Relaxed structures from a DFT study of HfCp2Me2 adsorbed on β-Si3N4(0001) with 6.0 NH2 and 6.0 NH per nm²

They can include metastable forms and reference structures, such as a clean host or a free molecule. Learned potentials proposed many of the starting structures, and made any amorphous part.

A slab (C12H61HfN69Si45), relaxed in r2SCAN+rVV10 with the first 60 atoms held:
188
Lattice="13.1581 0 0 -6.5791 11.3953 0 0 0 30" pbc="T T F"
H 10.907 0.976 5
H 6.859 1.361 5
H 1.971 1.461 5
H 4.328 4.775 5
H 0.28 5.159 5
H 8.55 5.26 5
H -2.251 8.573 5
H 6.859 8.957 5
H 1.971 9.058 5
H 4.546 1.866 5.36
H -0.657 2.727 5.36
H 9.268 3.005 5.359
H -2.033 5.664 5.36
H 5.922 6.525 5.36
H 2.689 6.803 5.359
H 4.546 9.463 5.36
H -0.657 10.323 5.36
H -3.89 10.602 5.359
N 8.772 0 6.197
Si 10.487 0.212 6.197
Si 7.731 1.379 6.197
Si 1.52 2.207 6.197
N -0.203 2.392 6.197
N 4.609 2.426 6.197
N 8.752 2.779 6.197
N 2.193 3.798 6.197
Si 3.908 4.011 6.197
Si 1.152 5.177 6.197
Si 8.099 6.006 6.197
N -1.97 6.225 6.197
N 6.376 6.191 6.197
N 2.173 6.577 6.197
N -4.386 7.597 6.197
Si -2.672 7.809 6.197
Si 7.731 8.975 6.197
Si 1.52 9.804 6.197
N -0.203 9.989 6.197
N 4.609 10.023 6.197
N -4.406 10.375 6.197
N 4.386 0 7.649
N 10.985 1.02 7.649
N 1.97 1.372 7.649
N 6.782 1.406 7.649
Si 5.059 1.591 7.649
Si -1.152 2.42 7.649
Si 9.251 3.586 7.649
N -2.193 3.799 7.649
N 4.406 4.818 7.649
N 0.203 5.205 7.649
N 8.549 5.171 7.649
Si -1.52 5.389 7.649
Si 5.427 6.218 7.649
Si 2.672 7.384 7.649
N 4.386 7.597 7.649
N -2.173 8.617 7.649
N 1.97 8.969 7.649
N 6.782 9.003 7.649
Si 5.059 9.188 7.649
Si -1.152 10.017 7.649
Si -3.908 11.183 7.649
N 8.773 0 9.131
Si 10.494 0.2 9.102
Si 7.738 1.39 9.101
Si 1.505 2.207 9.1
N -0.219 2.392 9.095
N 4.617 2.413 9.095
N 8.761 2.792 9.094
N 2.192 3.798 9.131
Si 3.913 3.998 9.103
Si 1.158 5.189 9.103
Si 8.085 6.006 9.103
N -1.961 6.212 9.096
N 6.359 6.189 9.096
N 2.18 6.59 9.095
N -4.386 7.596 9.132
Si -2.665 7.798 9.102
Si 7.738 8.986 9.101
Si 1.506 9.805 9.102
N -0.219 9.989 9.095
N 4.617 10.01 9.095
N -4.398 10.387 9.094
N 10.992 1.002 10.557
N 1.951 1.373 10.552
N 6.796 1.42 10.556
Si 5.077 1.59 10.558
Si -1.163 2.409 10.556
Si 9.248 3.601 10.556
N -2.192 3.799 10.649
N 4.409 4.801 10.557
N 0.216 5.219 10.558
N 8.532 5.174 10.556
Si -1.503 5.386 10.558
Si 5.415 6.205 10.558
Si 2.665 7.399 10.557
N 4.384 7.595 10.65
N -2.169 8.601 10.558
N 1.951 8.973 10.556
N 6.793 9.014 10.554
Si 5.073 9.182 10.556
Si -1.162 10.007 10.557
Si -3.912 11.196 10.555
N 4.386 0.001 10.654
N -0.156 2.425 11.938
N 4.563 2.457 11.94
N 8.756 2.724 11.937
N 6.42 6.21 11.939
N -2.015 6.251 11.942
N 2.167 6.527 11.94
N -0.158 10.016 11.942
N 4.561 10.048 11.937
N -4.4 10.308 11.934
Si 10.477 0.226 12.019
Si 7.728 1.361 12.017
Si 1.54 2.212 12.012
Si 3.895 4.029 12.022
Si 1.141 5.163 12.025
Si 8.114 6.001 12.021
Si -2.685 7.821 12.017
Si 7.718 8.95 12.019
Si 1.538 9.804 12.021
N 2.192 3.8 12.184
N 8.771 7.591 12.184
N 2.195 11.393 12.18
H 4.134 1.822 12.614
H 9.511 2.68 12.621
H -0.486 3.119 12.61
H -2.434 5.617 12.622
H 2.923 6.491 12.622
H 6.079 6.884 12.625
H 4.146 9.415 12.62
H -3.633 10.248 12.602
H -0.485 10.713 12.612
N 10.918 1.132 13.423
N 6.722 1.286 13.415
N 2.106 1.352 13.398
N 4.322 4.932 13.43
N 0.146 5.079 13.433
N 8.677 5.172 13.431
N -2.241 8.722 13.438
N 6.711 8.879 13.419
N 2.098 8.975 13.43
H 1.801 0.39 13.455
H 11.893 1.373 13.533
H -1.252 8.916 13.532
H 6.056 2.031 13.554
H 8.364 4.221 13.566
H 5.293 5.136 13.615
H -0.524 5.816 13.594
H 1.782 8.027 13.575
H 6.044 9.625 13.551
H 10.506 0.813 14.288
H 7.189 1.05 14.28
H 1.968 1.833 14.277
H 3.803 4.725 14.27
H 0.61 4.793 14.284
H 8.602 5.709 14.284
H -2.605 8.302 14.284
H 7.195 8.671 14.281
H 2.052 9.517 14.282
H 4.305 2.542 15.038
H -1.999 11.286 15.018
H -4.189 10.212 15.077
H 0.279 0.453 15.341
H 2.071 3.326 15.621
C 4.702 0.528 15.881
C 4.571 1.933 15.889
C -4.702 10.448 15.998
C -5.817 11.304 16.138
H 0.617 2.829 16.493
C 1.709 2.869 16.548
C 5.04 0.12 17.198
C 4.817 2.394 17.203
Hf 2.717 0.996 17.314
H 1.967 3.585 17.343
C -4.373 9.951 17.287
H 4.756 3.419 17.537
H -3.575 9.261 17.516
H -1.356 10.501 17.522
C -6.166 11.35 17.506
H 12.788 0.557 17.94
C 5.118 1.275 18.01
C -5.283 10.505 18.214
H 5.338 1.296 19.065
H -5.285 10.338 19.279
C 2.536 1.523 19.49
H 3.044 2.468 19.706
H 1.48 1.642 19.76
H 2.952 0.777 20.176

A slab (C12H61HfN69Si45), relaxed in r2SCAN+rVV10 with the first 60 atoms held:
188
Lattice="13.1581 0 0 -6.5791 11.3953 0 0 0 30" pbc="T T F"
H 10.907 0.976 5
H 6.859 1.361 5
H 1.971 1.461 5
H 4.328 4.775 5
H 0.28 5.159 5
H 8.55 5.26 5
H -2.251 8.573 5
H 6.859 8.957 5
H 1.971 9.058 5
H 4.546 1.866 5.36
H -0.657 2.727 5.36
H 9.268 3.005 5.359
H -2.033 5.664 5.36
H 5.922 6.525 5.36
H 2.689 6.803 5.359
H 4.546 9.463 5.36
H -0.657 10.323 5.36
H -3.89 10.602 5.359
N 8.772 0 6.197
Si 10.487 0.212 6.197
Si 7.731 1.379 6.197
Si 1.52 2.207 6.197
N -0.203 2.392 6.197
N 4.609 2.426 6.197
N 8.752 2.779 6.197
N 2.193 3.798 6.197
Si 3.908 4.011 6.197
Si 1.152 5.177 6.197
Si 8.099 6.006 6.197
N -1.97 6.225 6.197
N 6.376 6.191 6.197
N 2.173 6.577 6.197
N -4.386 7.597 6.197
Si -2.672 7.809 6.197
Si 7.731 8.975 6.197
Si 1.52 9.804 6.197
N -0.203 9.989 6.197
N 4.609 10.023 6.197
N -4.406 10.375 6.197
N 4.386 0 7.649
N 10.985 1.02 7.649
N 1.97 1.372 7.649
N 6.782 1.406 7.649
Si 5.059 1.591 7.649
Si -1.152 2.42 7.649
Si 9.251 3.586 7.649
N -2.193 3.799 7.649
N 4.406 4.818 7.649
N 0.203 5.205 7.649
N 8.549 5.171 7.649
Si -1.52 5.389 7.649
Si 5.427 6.218 7.649
Si 2.672 7.384 7.649
N 4.386 7.597 7.649
N -2.173 8.617 7.649
N 1.97 8.969 7.649
N 6.782 9.003 7.649
Si 5.059 9.188 7.649
Si -1.152 10.017 7.649
Si -3.908 11.183 7.649
N 8.773 0 9.131
Si 10.494 0.2 9.102
Si 7.738 1.391 9.101
Si 1.505 2.208 9.1
N -0.219 2.392 9.094
N 4.617 2.413 9.095
N 8.761 2.792 9.094
N 2.192 3.798 9.131
Si 3.913 3.998 9.103
Si 1.158 5.189 9.103
Si 8.085 6.006 9.103
N -1.961 6.212 9.096
N 6.36 6.189 9.096
N 2.181 6.59 9.095
N -4.386 7.597 9.132
Si -2.665 7.798 9.102
Si 7.738 8.986 9.102
Si 1.506 9.805 9.102
N -0.219 9.989 9.095
N 4.617 10.01 9.095
N -4.398 10.388 9.094
N 10.993 1.002 10.557
N 1.951 1.373 10.552
N 6.796 1.42 10.556
Si 5.077 1.59 10.558
Si -1.163 2.41 10.556
Si 9.248 3.602 10.556
N -2.192 3.8 10.648
N 4.409 4.801 10.557
N 0.216 5.219 10.558
N 8.532 5.174 10.557
Si -1.503 5.386 10.558
Si 5.415 6.205 10.558
Si 2.665 7.399 10.557
N 4.385 7.595 10.65
N -2.168 8.601 10.558
N 1.951 8.973 10.556
N 6.794 9.015 10.555
Si 5.074 9.182 10.556
Si -1.162 10.007 10.557
Si -3.911 11.197 10.555
N 4.386 0.001 10.653
N -0.157 2.426 11.938
N 4.562 2.456 11.94
N 8.757 2.724 11.937
N 6.421 6.211 11.94
N -2.015 6.251 11.942
N 2.168 6.528 11.94
N -0.158 10.016 11.941
N 4.561 10.048 11.937
N -4.399 10.308 11.934
Si 10.478 0.226 12.019
Si 7.729 1.362 12.017
Si 1.539 2.212 12.011
Si 3.895 4.029 12.022
Si 1.141 5.163 12.025
Si 8.115 6.001 12.022
Si -2.685 7.821 12.017
Si 7.719 8.95 12.019
Si 1.538 9.804 12.02
N 2.192 3.801 12.184
N 8.771 7.591 12.185
N 2.196 11.393 12.18
H 4.132 1.821 12.613
H 9.511 2.681 12.621
H -0.487 3.119 12.609
H -2.434 5.617 12.621
H 2.924 6.49 12.622
H 6.079 6.884 12.625
H 4.145 9.415 12.62
H -3.631 10.249 12.602
H -0.486 10.711 12.613
H 1.799 0.388 13.45
N 10.92 1.131 13.424
N 6.723 1.287 13.415
N 2.103 1.351 13.398
N 4.323 4.932 13.43
N 0.145 5.08 13.432
N 8.677 5.172 13.431
N -2.24 8.723 13.438
N 6.713 8.881 13.421
N 2.098 8.976 13.43
H 11.894 1.372 13.535
H 6.057 2.033 13.549
H -1.251 8.914 13.534
H 6.043 9.626 13.548
H 8.364 4.222 13.567
H 5.294 5.136 13.613
H -0.525 5.816 13.592
H 1.783 8.027 13.575
H 10.507 0.812 14.288
H 7.192 1.06 14.281
H 1.957 1.83 14.277
H 3.807 4.722 14.271
H 0.607 4.794 14.284
H 8.602 5.709 14.284
H -2.606 8.303 14.284
H 7.2 8.683 14.284
H 2.051 9.517 14.282
H 4.293 2.526 14.996
H -4.138 10.236 15.078
H -1.93 11.282 15.095
H 0.287 0.42 15.345
H 2.073 3.355 15.609
C 4.74 0.564 15.931
C 4.567 1.963 15.875
C -4.654 10.461 16.001
C -5.792 11.288 16.142
H 0.592 2.808 16.406
C 1.678 2.875 16.511
C 4.778 2.488 17.171
C 5.066 0.223 17.27
Hf 2.717 1.034 17.311
H 1.878 3.586 17.328
C -4.308 9.977 17.29
H 4.682 3.524 17.458
H -3.49 9.311 17.518
C -6.137 11.327 17.511
H -1.307 10.626 17.642
H 12.801 0.513 17.945
C 5.098 1.415 18.031
C -5.23 10.508 18.218
H 5.302 1.488 19.087
H -5.224 10.345 19.284
C 2.498 1.581 19.479
H 1.437 1.672 19.736
H 2.974 2.546 19.687
H 2.931 0.858 20.178

A slab (C12H61HfN69Si45), relaxed in r2SCAN+rVV10 with the first 60 atoms held:
188
Lattice="13.1581 0 0 -6.5791 11.3953 0 0 0 30" pbc="T T F"
H 10.907 0.976 5
H 6.859 1.361 5
H 1.971 1.461 5
H 4.328 4.775 5
H 0.28 5.159 5
H 8.55 5.26 5
H -2.251 8.573 5
H 6.859 8.957 5
H 1.971 9.058 5
H 4.546 1.866 5.36
H -0.657 2.727 5.36
H 9.268 3.005 5.359
H -2.033 5.664 5.36
H 5.922 6.525 5.36
H 2.689 6.803 5.359
H 4.546 9.463 5.36
H -0.657 10.323 5.36
H -3.89 10.602 5.359
N 8.772 0 6.197
Si 10.487 0.212 6.197
Si 7.731 1.379 6.197
Si 1.52 2.207 6.197
N -0.203 2.392 6.197
N 4.609 2.426 6.197
N 8.752 2.779 6.197
N 2.193 3.798 6.197
Si 3.908 4.011 6.197
Si 1.152 5.177 6.197
Si 8.099 6.006 6.197
N -1.97 6.225 6.197
N 6.376 6.191 6.197
N 2.173 6.577 6.197
N -4.386 7.597 6.197
Si -2.672 7.809 6.197
Si 7.731 8.975 6.197
Si 1.52 9.804 6.197
N -0.203 9.989 6.197
N 4.609 10.023 6.197
N -4.406 10.375 6.197
N 4.386 0 7.649
N 10.985 1.02 7.649
N 1.97 1.372 7.649
N 6.782 1.406 7.649
Si 5.059 1.591 7.649
Si -1.152 2.42 7.649
Si 9.251 3.586 7.649
N -2.193 3.799 7.649
N 4.406 4.818 7.649
N 0.203 5.205 7.649
N 8.549 5.171 7.649
Si -1.52 5.389 7.649
Si 5.427 6.218 7.649
Si 2.672 7.384 7.649
N 4.386 7.597 7.649
N -2.173 8.617 7.649
N 1.97 8.969 7.649
N 6.782 9.003 7.649
Si 5.059 9.188 7.649
Si -1.152 10.017 7.649
Si -3.908 11.183 7.649
N 8.773 0.001 9.131
Si 10.494 0.201 9.103
Si 7.738 1.391 9.102
Si 1.505 2.208 9.1
N -0.219 2.392 9.095
N 4.617 2.413 9.095
N 8.761 2.792 9.095
N 2.192 3.798 9.13
Si 3.913 3.998 9.102
Si 1.158 5.189 9.103
Si 8.085 6.006 9.103
N -1.961 6.213 9.096
N 6.36 6.19 9.095
N 2.18 6.591 9.095
N -4.386 7.597 9.132
Si -2.665 7.798 9.102
Si 7.738 8.987 9.102
Si 1.506 9.805 9.102
N -0.219 9.989 9.096
N 4.617 10.01 9.095
N -4.397 10.388 9.095
N 10.992 1.003 10.557
N 1.951 1.374 10.551
N 6.796 1.42 10.556
Si 5.077 1.591 10.559
Si -1.162 2.41 10.557
Si 9.248 3.602 10.556
N -2.192 3.8 10.649
N 4.408 4.802 10.554
N 0.216 5.22 10.558
N 8.533 5.175 10.556
Si -1.503 5.387 10.558
Si 5.415 6.206 10.557
Si 2.665 7.401 10.556
N -2.169 8.602 10.559
N 1.951 8.974 10.556
N 6.794 9.015 10.555
Si 5.074 9.183 10.557
Si -1.162 10.008 10.558
Si -3.912 11.197 10.556
N 4.386 0.003 10.655
N 4.385 7.596 10.65
N -0.155 2.425 11.939
N 4.566 2.461 11.941
N 8.756 2.725 11.937
N 6.421 6.21 11.938
N -2.015 6.252 11.942
N 2.166 6.529 11.94
N -0.159 10.016 11.942
N 4.562 10.049 11.938
N -4.402 10.31 11.936
Si 10.477 0.227 12.02
Si 7.728 1.363 12.019
Si 1.541 2.213 12.01
Si 3.895 4.032 12.02
Si 1.141 5.164 12.024
Si 8.114 6.001 12.021
Si -2.685 7.822 12.017
Si 7.718 8.951 12.02
Si 1.538 9.805 12.021
N 2.192 3.802 12.181
N 8.771 7.592 12.185
N 2.195 11.394 12.181
H 4.135 1.826 12.614
H 9.509 2.683 12.622
H -0.484 3.121 12.608
H -2.433 5.618 12.622
H 2.924 6.491 12.621
H 6.077 6.882 12.624
H 4.146 9.416 12.62
H -3.638 10.252 12.608
H -0.485 10.713 12.613
N 10.919 1.133 13.423
N 6.724 1.286 13.418
N 2.114 1.36 13.395
N 4.318 4.94 13.426
N 0.148 5.08 13.433
N 8.677 5.172 13.431
N -2.243 8.724 13.439
N 6.712 8.878 13.42
N 2.098 8.976 13.43
H 1.812 0.398 13.471
H 11.892 1.379 13.531
H -1.255 8.923 13.532
H 6.052 2.024 13.562
H 8.363 4.222 13.568
H 5.288 5.139 13.62
H -0.523 5.816 13.594
H 1.781 8.028 13.573
H 6.04 9.618 13.56
H 10.509 0.815 14.29
H 7.186 1.037 14.281
H 2.001 1.855 14.27
H 3.788 4.745 14.262
H 0.615 4.797 14.284
H 8.604 5.709 14.284
H -2.6 8.296 14.285
H 7.181 8.64 14.281
H 2.05 9.517 14.282
H -2.212 11.375 14.893
H 4.174 2.638 14.991
H 0.259 0.355 15.266
H -4.239 10.069 15.296
H 0.782 2.774 15.701
C 4.538 0.591 15.767
C 4.451 1.999 15.816
C -5.886 11.301 16.146
H 2.174 3.746 16.205
C -4.787 10.415 16.161
C 1.541 2.897 16.479
C 4.919 0.138 17.057
C 4.765 2.417 17.128
Hf 2.624 1.086 17.287
H -1.496 10.507 17.346
H 0.985 3.197 17.382
C 0.284 0.122 17.481
H 4.745 3.433 17.492
C -4.523 10.075 17.515
H 12.649 0.782 17.799
C 5.064 1.268 17.894
H -3.751 9.407 17.864
C -5.465 10.749 18.325
H 5.325 1.254 18.94
C 2.542 1.709 19.444
H -5.519 10.708 19.401
H 3.068 2.659 19.583
H 1.506 1.851 19.769
H 2.996 0.993 20.138

A slab (C12H61HfN69Si45), relaxed in r2SCAN+rVV10 with the first 60 atoms held:
188
Lattice="13.1581 0 0 -6.5791 11.3953 0 0 0 30" pbc="T T F"
H 10.907 0.976 5
H 6.859 1.361 5
H 1.971 1.461 5
H 4.328 4.775 5
H 0.28 5.159 5
H 8.55 5.26 5
H -2.251 8.573 5
H 6.859 8.957 5
H 1.971 9.058 5
H 4.546 1.866 5.36
H -0.657 2.727 5.36
H 9.268 3.005 5.359
H -2.033 5.664 5.36
H 5.922 6.525 5.36
H 2.689 6.803 5.359
H 4.546 9.463 5.36
H -0.657 10.323 5.36
H -3.89 10.602 5.359
N 8.772 0 6.197
Si 10.487 0.212 6.197
Si 7.731 1.379 6.197
Si 1.52 2.207 6.197
N -0.203 2.392 6.197
N 4.609 2.426 6.197
N 8.752 2.779 6.197
N 2.193 3.798 6.197
Si 3.908 4.011 6.197
Si 1.152 5.177 6.197
Si 8.099 6.006 6.197
N -1.97 6.225 6.197
N 6.376 6.191 6.197
N 2.173 6.577 6.197
N -4.386 7.597 6.197
Si -2.672 7.809 6.197
Si 7.731 8.975 6.197
Si 1.52 9.804 6.197
N -0.203 9.989 6.197
N 4.609 10.023 6.197
N -4.406 10.375 6.197
N 4.386 0 7.649
N 10.985 1.02 7.649
N 1.97 1.372 7.649
N 6.782 1.406 7.649
Si 5.059 1.591 7.649
Si -1.152 2.42 7.649
Si 9.251 3.586 7.649
N -2.193 3.799 7.649
N 4.406 4.818 7.649
N 0.203 5.205 7.649
N 8.549 5.171 7.649
Si -1.52 5.389 7.649
Si 5.427 6.218 7.649
Si 2.672 7.384 7.649
N 4.386 7.597 7.649
N -2.173 8.617 7.649
N 1.97 8.969 7.649
N 6.782 9.003 7.649
Si 5.059 9.188 7.649
Si -1.152 10.017 7.649
Si -3.908 11.183 7.649
N 8.772 -0.001 9.131
Si 10.493 0.2 9.102
Si 7.738 1.389 9.102
Si 1.506 2.208 9.102
N -0.219 2.391 9.096
N 4.617 2.413 9.095
N 8.761 2.792 9.095
N 2.193 3.799 9.131
Si 3.914 3.999 9.103
Si 1.159 5.189 9.099
Si 8.086 6.006 9.103
N -1.964 6.211 9.094
N 6.36 6.188 9.096
N 2.182 6.59 9.094
N -4.387 7.597 9.132
Si -2.666 7.798 9.102
Si 7.737 8.988 9.103
Si 1.506 9.804 9.102
N -0.219 9.989 9.095
N 4.617 10.009 9.095
N -4.399 10.389 9.095
N 4.386 0.002 10.65
N 10.99 1.001 10.556
N 1.954 1.378 10.556
N 6.795 1.42 10.556
Si 5.076 1.588 10.556
Si -1.161 2.404 10.559
Si 9.247 3.599 10.558
N 4.412 4.8 10.558
N 0.214 5.218 10.55
N 8.534 5.174 10.558
Si -1.506 5.385 10.555
Si 5.417 6.205 10.558
Si 2.668 7.398 10.557
N 4.387 7.594 10.65
N -2.17 8.602 10.555
N 1.951 8.97 10.556
N 6.793 9.015 10.557
Si 5.074 9.182 10.556
Si -1.164 10.007 10.557
Si -3.912 11.2 10.557
N -2.191 3.796 10.655
N -0.152 2.411 11.941
N 4.57 2.455 11.939
N 8.752 2.726 11.941
N 6.423 6.215 11.942
N -2.029 6.254 11.933
N 2.176 6.518 11.939
N -0.158 10.016 11.938
N 4.56 10.047 11.937
N -4.41 10.326 11.939
Si 10.473 0.223 12.018
Si 7.721 1.363 12.021
Si 1.544 2.206 12.023
Si 3.902 4.026 12.025
Si 1.146 5.154 12.008
Si 8.118 6.01 12.018
Si -2.686 7.832 12.02
Si 7.719 8.963 12.021
Si 1.536 9.806 12.018
N 8.769 -0.001 12.18
N 2.197 3.797 12.183
N -4.389 7.6 12.186
H 4.16 1.818 12.621
H 9.517 2.663 12.614
H -0.487 3.098 12.618
H -2.462 5.62 12.604
H 2.942 6.455 12.61
H 6.083 6.895 12.622
H 4.144 9.415 12.622
H -3.657 10.286 12.624
H -0.499 10.691 12.622
N 10.91 1.13 13.417
N 6.724 1.292 13.431
N 2.117 1.388 13.429
N 4.331 4.93 13.431
N 0.112 5.088 13.39
N 8.683 5.177 13.436
N -2.243 8.734 13.424
N 6.719 8.891 13.43
N 2.101 8.969 13.421
H 8.36 4.224 13.543
H -0.56 5.84 13.461
H 1.818 8.005 13.522
H 1.817 0.445 13.625
H 11.886 1.339 13.558
H 6.063 2.041 13.576
H 5.306 5.143 13.581
H -1.264 8.938 13.562
H 6.052 9.637 13.565
H 10.466 0.854 14.281
H 7.218 1.063 14.282
H 2.234 1.943 14.263
H 3.869 4.654 14.288
H 0.589 4.933 14.267
H 8.528 5.706 14.285
H -2.675 8.427 14.284
H 7.219 8.685 14.284
H 2.015 9.48 14.288
H -2.099 3.781 14.886
H 0.17 2.396 15.175
H -2.025 6.268 15.233
H 0.551 7.006 15.368
H 1.904 4.186 15.465
C -1.751 3.326 15.802
C -0.559 2.581 15.951
C -1.482 6.522 16.131
C -0.127 6.917 16.203
C 1.766 4.443 16.52
H 2.393 5.316 16.726
C 10.745 3.335 17.056
H 2.182 3.597 17.085
C -0.477 2.143 17.291
H 9.799 3.808 17.269
Hf -0.327 4.668 17.338
C -2.001 6.513 17.451
C 0.192 7.141 17.561
H 0.337 1.585 17.727
H -3.013 6.266 17.734
H 1.165 7.407 17.946
C 11.534 2.604 17.974
C -0.966 6.904 18.33
H 11.317 2.446 19.02
H -1.038 6.976 19.404
C 0.283 4.43 19.484
H 0.742 3.449 19.647
H 1.026 5.193 19.744
H -0.531 4.522 20.211

A slab (C12H61HfN69Si45), relaxed in r2SCAN+rVV10 with the first 60 atoms held:
188
Lattice="13.1581 0 0 -6.5791 11.3953 0 0 0 30" pbc="T T F"
H 10.907 0.976 5
H 6.859 1.361 5
H 1.971 1.461 5
H 4.328 4.775 5
H 0.28 5.159 5
H 8.55 5.26 5
H -2.251 8.573 5
H 6.859 8.957 5
H 1.971 9.058 5
H 4.546 1.866 5.36
H -0.657 2.727 5.36
H 9.268 3.005 5.359
H -2.033 5.664 5.36
H 5.922 6.525 5.36
H 2.689 6.803 5.359
H 4.546 9.463 5.36
H -0.657 10.323 5.36
H -3.89 10.602 5.359
N 8.772 0 6.197
Si 10.487 0.212 6.197
Si 7.731 1.379 6.197
Si 1.52 2.207 6.197
N -0.203 2.392 6.197
N 4.609 2.426 6.197
N 8.752 2.779 6.197
N 2.193 3.798 6.197
Si 3.908 4.011 6.197
Si 1.152 5.177 6.197
Si 8.099 6.006 6.197
N -1.97 6.225 6.197
N 6.376 6.191 6.197
N 2.173 6.577 6.197
N -4.386 7.597 6.197
Si -2.672 7.809 6.197
Si 7.731 8.975 6.197
Si 1.52 9.804 6.197
N -0.203 9.989 6.197
N 4.609 10.023 6.197
N -4.406 10.375 6.197
N 4.386 0 7.649
N 10.985 1.02 7.649
N 1.97 1.372 7.649
N 6.782 1.406 7.649
Si 5.059 1.591 7.649
Si -1.152 2.42 7.649
Si 9.251 3.586 7.649
N -2.193 3.799 7.649
N 4.406 4.818 7.649
N 0.203 5.205 7.649
N 8.549 5.171 7.649
Si -1.52 5.389 7.649
Si 5.427 6.218 7.649
Si 2.672 7.384 7.649
N 4.386 7.597 7.649
N -2.173 8.617 7.649
N 1.97 8.969 7.649
N 6.782 9.003 7.649
Si 5.059 9.188 7.649
Si -1.152 10.017 7.649
Si -3.908 11.183 7.649
Si 10.494 0.199 9.099
Si 7.741 1.386 9.098
Si 1.507 2.206 9.108
N -0.218 2.387 9.1
N 4.612 2.414 9.098
N 8.76 2.791 9.093
N 2.191 3.797 9.127
Si 3.909 4.003 9.1
Si 1.159 5.187 9.101
Si 8.085 6.007 9.102
N -1.962 6.209 9.096
N 6.359 6.19 9.095
N 2.182 6.588 9.093
N -4.388 7.598 9.13
Si -2.666 7.795 9.101
Si 7.737 8.989 9.103
Si 1.506 9.803 9.1
N -0.22 9.988 9.095
N 4.618 10.009 9.096
N -4.401 10.393 9.097
N 2.195 11.392 9.123
N 6.795 1.402 10.547
N 10.987 1.001 10.551
N 1.957 1.382 10.572
Si 5.079 1.586 10.551
Si -1.158 2.399 10.566
Si 9.248 3.601 10.553
N 4.394 4.813 10.55
N 0.217 5.213 10.554
N 8.537 5.175 10.553
Si -1.502 5.381 10.558
Si 5.413 6.209 10.555
Si 2.665 7.396 10.556
N -2.173 8.599 10.555
N 1.946 8.966 10.551
N 6.793 9.017 10.558
Si 5.073 9.188 10.561
Si -1.167 10.002 10.554
Si -3.914 11.2 10.56
N 4.386 0 10.657
N -2.188 3.792 10.656
N 4.384 7.6 10.654
N 4.595 2.481 11.924
N 8.736 2.732 11.93
N -2.015 6.25 11.937
N 6.422 6.214 11.934
N 2.162 6.526 11.94
N -0.168 9.998 11.942
N 4.567 10.058 11.945
N -4.399 10.311 11.938
Si 10.457 0.229 12.009
Si 7.729 1.359 12.005
Si 1.538 2.216 12.046
N -0.158 2.395 11.963
Si 3.9 4.039 12.02
Si 1.14 5.158 12.022
Si 8.117 6.001 12.019
Si -2.684 7.819 12.015
Si 7.722 8.953 12.02
Si 1.529 9.793 12.013
N 2.178 11.379 12.147
N 2.199 3.8 12.177
N 8.771 7.592 12.182
H 9.495 2.665 12.611
H -0.507 3.078 12.636
H -2.429 5.617 12.621
H 2.912 6.492 12.63
H 6.083 6.888 12.619
H 4.143 9.424 12.622
H -3.638 10.242 12.614
H -0.515 10.669 12.625
H 4.645 1.931 12.771
N 10.808 1.176 13.395
N 6.773 1.287 13.441
N 4.341 4.938 13.424
N 0.134 5.073 13.415
N 8.681 5.175 13.427
N -2.243 8.714 13.436
N 6.724 8.886 13.428
N 2.096 8.976 13.425
H 1.471 0.462 13.504
H 2.942 1.095 13.499
N 1.962 1.354 13.532
H 11.754 1.449 13.602
H 8.389 4.218 13.564
H 5.32 5.148 13.558
H -0.534 5.803 13.6
H 1.782 8.031 13.59
H -1.255 8.898 13.552
H 6.042 9.618 13.561
H 6.285 2.101 13.784
H 7.22 0.816 14.214
H 10.33 0.906 14.243
H 3.907 4.624 14.28
H 0.534 4.682 14.253
H 8.621 5.709 14.283
H -2.631 8.317 14.283
H 7.208 8.657 14.285
H 2.088 9.525 14.274
H 4.311 2.551 14.715
H 4.402 0.783 14.757
H -0.262 0.894 14.908
H -0.249 2.653 14.953
H -3.781 10.182 15.102
C 4.177 1.674 15.357
C -0.047 1.754 15.543
H 2.12 4.772 15.5
H 6.825 10.458 15.905
H 4.969 1.726 16.115
C -4.118 10.529 16.07
Hf 2.092 1.631 16.343
H -0.779 1.731 16.362
C 2.145 4.197 16.416
C -5.455 10.68 16.488
H 4.326 3.916 16.753
H -0.007 3.975 16.936
C 3.311 3.757 17.08
C -3.279 10.949 17.134
H -2.201 10.964 17.119
C 1.027 3.789 17.177
C -5.452 11.225 17.792
C 2.919 3.045 18.228
C -4.102 11.367 18.198
C 1.497 3.064 18.289
H 0.254 0.073 18.378
H 3.585 2.593 18.945
H 0.886 2.618 19.059
H 2.812 0.342 19.154
